Relaxed point defects in Pt3Ge2 (Pnma)

Each is one defect in a periodic cell, named by the atoms that it adds and removes. Nearby atoms may have rearranged, and its site needn't be the most stable one. Unless it was free, the lattice is the bulk crystal's, which may come from another functional.

One interstitial H atom (Ge32HPt48), relaxed in r2SCAN with the lattice free:
81
Lattice="-0.0023 7.5715 6.9389 -12.3056 0 -6.9348 24.6112 -15.143 13.8697" pbc="T T T"
Ge -9.185 -0.199 -4.341
Pt -9.619 1.892 -2.835
Ge -6.239 -1.894 -2.586
Pt -7.245 0.449 -2.593
Pt -2.654 -1.89 -1.054
Pt -5.027 -0.442 -0.869
Ge -9.26 3.592 -0.875
Ge -6.042 1.892 -0.849
Pt -8.827 5.681 0.636
Ge 0.169 -5.68 0.934
Pt 1.109 -3.335 0.855
Pt 1.092 -0.448 0.878
Ge -3.028 -0.183 0.875
Pt -7.258 3.348 0.856
Pt -3.497 1.892 2.419
Ge 3.125 -7.773 2.588
Ge 3.125 -3.587 2.588
Ge -0.108 -1.898 2.612
Pt -1.119 0.437 2.612
Pt -1.119 3.346 2.612
Pt -5.06 4.235 2.584
Pt 2.68 -5.68 4.104
Ge 6.067 -9.466 4.349
Pt 5.054 -7.124 4.328
Pt 5.054 -4.235 4.328
Pt 1.115 -3.358 4.305
Pt 1.13 -0.451 4.318
Ge 0.142 1.892 4.285
Ge -3.147 3.619 4.335
Pt 3.499 -1.9 4.531
Pt 9.652 -9.47 5.881
Pt -1.05 0.415 6.025
Pt -1.05 3.369 6.025
Ge -0.064 5.706 6.038
Pt 7.26 -8.025 6.068
Ge 6.199 -5.68 6.085
Ge 3.018 -3.982 6.06
Pt 7.26 -3.334 6.068
Ge 3.045 0.191 6.06
Pt 8.734 -5.68 6.286
H 10.452 -5.68 6.632
Pt 3.478 -1.898 7.57
Ge 12.379 -13.251 7.823
Pt 13.398 -10.911 7.813
Pt 13.415 -8.024 7.79
Ge 9.231 -7.812 7.824
Pt 5.024 -4.227 7.802
Ge 9.231 -3.547 7.824
Ge 6.045 -1.896 7.777
Pt 5.048 0.436 7.791
Pt 2.692 1.892 8.015
Pt 8.795 -5.68 9.326
Ge 15.426 -11.161 9.528
Ge 12.198 -9.462 9.547
Pt 11.181 -7.133 9.507
Pt 11.181 -4.226 9.507
Pt 7.235 -3.334 9.537
Pt 7.245 -0.451 9.519
Ge 6.235 1.892 9.511
Pt 9.627 -1.894 9.781
Pt 13.42 -8.002 11.24
Ge 12.398 -5.68 11.234
Pt 17.366 -11.808 11.277
Pt 13.436 -10.909 11.253
Ge 9.189 -3.988 11.265
Ge 9.159 0.165 11.27
Pt 15.804 -9.459 11.466
Pt 19.584 -10.918 13.001
Ge 15.323 -7.378 12.995
Pt 11.208 -7.119 12.99
Pt 11.208 -4.241 12.99
Ge 12.242 -1.922 12.972
Pt 21.135 -13.251 13.224
Ge 21.583 -11.177 14.745
Ge 18.35 -9.464 14.711
Pt 17.329 -7.132 14.737
Pt 14.953 -5.68 14.934
Pt 19.541 -8.026 16.472
Ge 18.534 -5.68 16.453
Pt 21.933 -9.465 16.716
Ge 21.495 -7.372 18.2
